Relaxed point defects in ZnSiO3 (R-3)

Each is one defect in a periodic cell, named by the atoms that it adds and removes. Nearby atoms may have rearranged, and its site needn't be the most stable one. Unless it was free, the lattice is the bulk crystal's, which may come from another functional.

One interstitial O atom (O43Si14Zn14), relaxed in r2SCAN with the lattice free:
71
Lattice="4.7845 5.5028 4.727 7.1037 -1.3788 -4.6482 -2.3977 6.8421 -4.6786" pbc="T T T"
O 3.173 5.426 -7.369
Zn 5.078 5.502 -7.301
Zn 4.707 2.842 -6.51
Zn 7.184 6.892 -6.476
Zn 2.375 6.869 -6.34
O 6.191 8.367 -5.67
O 6.495 2.758 -5.647
O 6.174 5.36 -5.574
O 1.427 5.318 -5.533
O 4.133 6.815 -5.452
O 3.897 4.254 -5.411
Si 7.112 4.118 -4.702
Si 4.711 8.226 -4.657
Si 7.074 9.516 -4.719
Si 7.081 1.384 -4.626
Si 2.339 4.09 -4.646
Si -0.023 5.455 -4.57
Si 4.71 5.489 -4.419
O 5.56 1.154 -3.779
O 7.988 0.168 -3.72
O 7.668 2.761 -3.669
O -1.556 5.271 -3.708
O 7.98 5.291 -3.65
O 8.012 8.396 -3.72
O 5.622 9.442 -3.702
O 2.911 2.718 -3.611
O 0.87 4.246 -3.602
O 5.687 4.286 -3.555
O 0.505 6.897 -3.631
O 3.271 8.419 -3.596
O 3.194 5.274 -3.5
O 5.337 6.921 -3.521
Zn 4.725 2.681 -2.847
Zn 2.324 6.881 -2.789
Zn 7.171 6.868 -2.784
Zn 2.386 4.131 -1.802
Zn 7.043 4.115 -1.803
Zn 4.775 8.207 -1.766
O 8.901 4.076 -1.119
O 11.007 5.753 -1.075
O 1.447 10.738 -1.095
O 1.8 -0.04 -0.999
O 3.876 1.575 -0.958
O 1.447 2.6 -1.011
O 1.509 5.694 -0.978
O 6.249 5.709 -0.956
O 8.543 6.758 -1.036
O 1.825 8.178 -1.003
O 3.913 9.802 -0.96
O 6.181 2.558 -0.95
O 4.168 4.079 -0.937
O 3.836 6.697 -0.949
O 6.538 8.229 -0.887
Si 9.463 5.56 -0.189
Si 2.343 1.386 -0.083
Si 2.381 9.598 -0.084
Si 4.752 5.49 -0.038
Si 4.749 2.762 0.13
Si 2.388 6.86 0.1
Si 7.104 6.866 0.134
O 10.138 4.133 0.65
O 8.069 5.622 0.935
O 3.214 2.548 1.024
O 5.351 4.16 1.037
O 3.307 5.662 1.018
O 2.942 8.279 1
O 5.617 6.644 1.057
Zn 2.349 4.159 1.778
Zn 7.157 4.142 1.887
Zn 4.714 8.205 1.874
Zn 4.789 5.482 2.876

One interstitial Na atom (NaO48Si16Zn16, charge -1), loosely relaxed in r2SCAN:
81
Lattice="-4.7479 -8.2235 0 -9.4957 0 0 -4.7479 -2.7412 -9.1828" pbc="T T T"
Si -14.24 -8.227 -9.085
Si -9.513 -8.222 -9.063
Si -11.852 -4.099 -9.062
Si -7.111 -4.134 -9.064
Si -9.492 -5.484 -9.026
O -13.327 -9.441 -8.182
O -8.562 -9.417 -8.183
O -15.748 -8.405 -8.184
O -11.021 -8.449 -8.17
O -13.643 -6.83 -8.187
O -6.157 -5.326 -8.17
O -13.362 -4.32 -8.185
O -11.296 -2.678 -8.171
O -6.551 -2.714 -8.188
O -8.933 -6.849 -8.073
O -10.95 -5.287 -8.066
O -8.59 -4.318 -8.073
Zn -4.747 -2.742 -7.487
Zn -7.104 -6.843 -7.35
Zn -9.51 -2.735 -7.35
Zn -11.866 -6.874 -7.35
Zn -16.618 -9.574 -6.431
Zn -11.885 -9.604 -6.431
Zn -14.224 -5.491 -6.432
Zn -9.496 -5.483 -6.297
O -10.055 -9.599 -5.711
O -5.649 -3.907 -5.713
O -12.786 -2.939 -5.716
O -14.843 -9.619 -5.595
O -12.736 -8.043 -5.595
O -7.968 -7.999 -5.612
O -15.156 -7.008 -5.6
O -10.427 -7.031 -5.598
O -12.44 -5.547 -5.609
O -7.691 -5.51 -5.598
O -10.375 -3.906 -5.596
O -8.085 -2.9 -5.614
Si -4.748 -2.741 -4.758
Si -14.245 -8.223 -4.697
Si -9.476 -8.227 -4.719
Si -11.884 -4.126 -4.718
Si -7.129 -4.091 -4.721
Si -11.861 -6.873 -4.524
Si -7.11 -6.836 -4.527
Si -9.521 -2.74 -4.524
O -3.877 -3.974 -3.768
O -6.252 -2.874 -3.773
O -4.112 -1.373 -3.771
O -10.919 -8.085 -3.635
O -6.18 -8.019 -3.62
O -13.35 -7.085 -3.619
O -8.619 -7.053 -3.634
O -11.295 -5.455 -3.631
O -6.53 -5.416 -3.642
O -8.571 -3.936 -3.633
O -11.038 -2.945 -3.637
O -8.958 -1.344 -3.621
Zn -9.493 -5.483 -2.806
Zn -4.731 -5.543 -2.812
Zn -7.184 -1.36 -2.813
Zn -2.335 -1.321 -2.808
Na -4.749 -2.742 -2.3
Zn -14.24 -8.224 -1.794
Zn -9.514 -8.164 -1.787
Zn -7.158 -4.161 -1.788
Zn -11.804 -4.127 -1.787
O -12.442 -8.251 -0.965
O -7.711 -8.292 -0.96
O -5.621 -6.654 -0.967
O -10.387 -6.622 -0.979
O -8.062 -5.688 -0.98
O -12.817 -5.623 -0.962
O -10.031 -4.14 -0.978
O -7.952 -2.538 -0.959
O -10.418 -1.545 -0.97
O -5.379 -4.111 -0.828
O -3.241 -2.609 -0.831
O -5.617 -1.509 -0.831
Si -7.131 -6.871 -0.074
Si -11.875 -6.834 -0.073
Si -9.47 -2.742 -0.075

One interstitial Na atom (NaO114Si38Zn38, charge +1), relaxed in r2SCAN:
191
Lattice="7.1218 9.5941 4.5914 11.8697 -1.3706 -4.5914 -4.7479 10.9647 -4.5914" pbc="T T T"
O 7.988 8.032 -8.192
O 5.336 9.635 -8.198
O 8.055 11.139 -8.183
Zn 7.126 9.601 -7.357
Zn 7.118 6.858 -6.412
Zn 4.755 10.971 -6.412
Zn 9.491 10.956 -6.399
O 8.63 4.304 -5.581
O 6.195 5.319 -5.583
O 10.921 5.321 -5.605
O 4.176 6.814 -5.572
O 8.905 6.818 -5.587
O 1.506 8.434 -5.574
O 6.26 8.429 -5.582
O 11.009 8.42 -5.571
O 3.823 9.441 -5.58
O 8.569 9.431 -5.578
O 1.792 10.93 -5.583
O 6.542 10.923 -5.578
O 11.284 10.93 -5.581
O 3.883 12.536 -5.584
O 8.628 12.547 -5.579
O 6.184 13.52 -5.575
O 10.918 13.567 -5.582
O 8.858 15.063 -5.468
Si 7.12 4.11 -4.684
Si 11.857 4.123 -4.711
Si -0.009 8.227 -4.686
Si 4.756 8.231 -4.685
Si 9.49 8.223 -4.683
Si 2.377 12.336 -4.684
Si 7.117 12.323 -4.67
Si 11.866 12.337 -4.683
Si 11.871 1.375 -4.498
Si 4.757 5.478 -4.496
Si 9.482 5.481 -4.514
Si -2.373 9.596 -4.497
Si 2.373 9.605 -4.498
Si 7.123 9.592 -4.498
Si 11.873 9.591 -4.499
Si 4.745 13.701 -4.5
Si 9.481 13.699 -4.473
Si 9.496 16.447 -4.459
Si 11.883 17.807 -4.472
O 12.726 5.343 -3.716
O 8.05 0.158 -3.611
O 10.361 1.176 -3.601
O 7.705 2.777 -3.604
O 12.462 2.811 -3.6
O 5.681 4.274 -3.599
O 10.433 4.285 -3.604
O 3.242 5.271 -3.608
O 7.982 5.278 -3.604
O 0.572 6.891 -3.61
O 5.339 6.892 -3.603
O 10.052 6.886 -3.608
O -1.446 8.387 -3.599
O 3.308 8.395 -3.61
O 8.049 8.386 -3.599
O 12.821 8.362 -3.6
O 0.858 9.401 -3.604
O 5.612 9.396 -3.599
O 10.366 9.385 -3.592
O -1.793 11.001 -3.598
O 2.954 11.007 -3.6
O 7.71 10.996 -3.602
O 12.455 10.998 -3.601
O 0.934 12.497 -3.604
O 5.67 12.493 -3.596
O 10.423 12.491 -3.606
O -1.494 13.485 -3.607
O 3.239 13.508 -3.604
O 7.975 13.488 -3.578
O 12.729 13.508 -3.61
O 5.334 15.115 -3.611
O 14.833 15.111 -3.595
O 12.818 16.608 -3.577
O 10.068 15.088 -3.511
O 8.034 16.631 -3.511
O 10.387 17.621 -3.511
Zn 2.375 6.852 -2.88
Zn 4.752 2.743 -2.769
Zn 9.487 2.743 -2.782
Zn 14.257 2.668 -2.791
Zn -2.373 6.85 -2.772
Zn 7.127 6.85 -2.769
Zn 11.799 6.88 -2.79
Zn 0 10.97 -2.773
Zn 4.744 10.968 -2.768
Zn 9.499 10.958 -2.763
Zn 14.249 10.973 -2.781
Zn 2.377 15.068 -2.78
Zn 7.104 15.06 -2.744
Zn 11.892 15.067 -2.739
Zn 9.492 19.211 -2.743
Na 14.244 5.482 -2.296
Zn 4.743 -0.003 -1.819
Zn 2.379 4.088 -1.848
Zn 7.129 4.111 -1.828
Zn 11.811 4.065 -1.803
Zn -0.021 8.232 -1.85
Zn 4.765 8.241 -1.849
Zn 9.491 8.231 -1.812
Zn 14.233 8.299 -1.799
Zn 2.371 12.34 -1.828
Zn 7.128 12.335 -1.822
Zn 11.869 12.327 -1.819
Zn 16.615 12.331 -1.825
Zn 0.071 16.418 -1.801
Zn 4.742 16.448 -1.819
Zn 9.494 16.447 -1.712
O 1.484 5.679 -1.081
O 3.837 6.669 -1.081
O 1.804 8.212 -1.08
O 3.886 1.563 -0.994
O 1.447 2.583 -0.979
O 6.202 2.581 -0.989
O -0.587 4.072 -0.984
O 4.175 4.056 -1.012
O 8.925 4.077 -0.999
O 6.264 5.679 -0.983
O 11.038 5.69 -0.991
O 8.571 6.692 -0.989
O 6.535 8.185 -0.979
O 11.299 8.184 -0.987
O 16.026 8.154 -0.99
O 3.896 9.813 -1.012
O 8.631 9.792 -0.986
O 13.364 9.815 -0.983
O 1.446 10.808 -0.984
O 6.2 10.809 -0.994
O 10.936 10.802 -0.985
O 15.685 10.792 -0.999
O 4.16 12.304 -0.988
O 8.916 12.292 -0.99
O 13.661 12.299 -0.991
O 1.503 13.914 -0.999
O 6.257 13.905 -0.992
O 11.012 13.898 -0.987
O 3.82 14.913 -0.991
O 8.561 14.904 -0.982
O 1.817 16.414 -0.983
O 6.531 16.408 -0.988
O 3.887 18.022 -0.986
O 6.188 19.026 -0.991
O 15.761 5.622 -0.876
O 13.364 6.726 -0.876
Si 2.377 1.366 -0.09
Si 4.746 5.467 -0.118
Si 9.499 5.484 -0.092
Si 2.375 6.854 -0.133
Si 2.389 9.601 -0.118
Si 7.124 9.599 -0.09
Si 11.861 9.604 -0.076
Si 16.618 9.591 -0.092
Si 4.747 13.708 -0.092
Si 9.497 13.694 -0.093
Si 2.387 17.819 -0.077
Si 4.757 2.731 0.079
Si 7.118 6.851 0.094
Si 11.872 6.869 0.119
Si 4.753 10.978 0.079
Si 9.493 10.963 0.095
Si 14.241 10.97 0.092
Si 2.379 15.076 0.092
Si 7.114 15.07 0.094
O 3.254 5.609 0.875
O 3.012 8.237 0.876
O 5.317 4.152 0.988
O 8.046 5.643 0.991
O 5.579 6.645 0.992
O 10.354 6.656 0.985
O 7.692 8.259 1.001
O 12.443 8.278 1.013
O 5.686 9.781 0.985
O 10.416 9.753 0.992
O 3.242 10.753 0.989
O 7.987 10.764 0.994
O 12.732 10.772 0.997
O 5.328 12.378 0.988
O 10.078 12.37 0.994
O 3.3 13.869 0.988
O 8.046 13.859 0.988
O 5.609 14.873 0.992
Zn 9.487 8.222 1.83
Zn 4.805 8.271 1.804
Zn 7.118 12.331 1.821
Zn 7.132 9.594 2.783
O 6.185 8.052 3.605
O 8.913 9.559 3.606
O 6.258 11.161 3.602
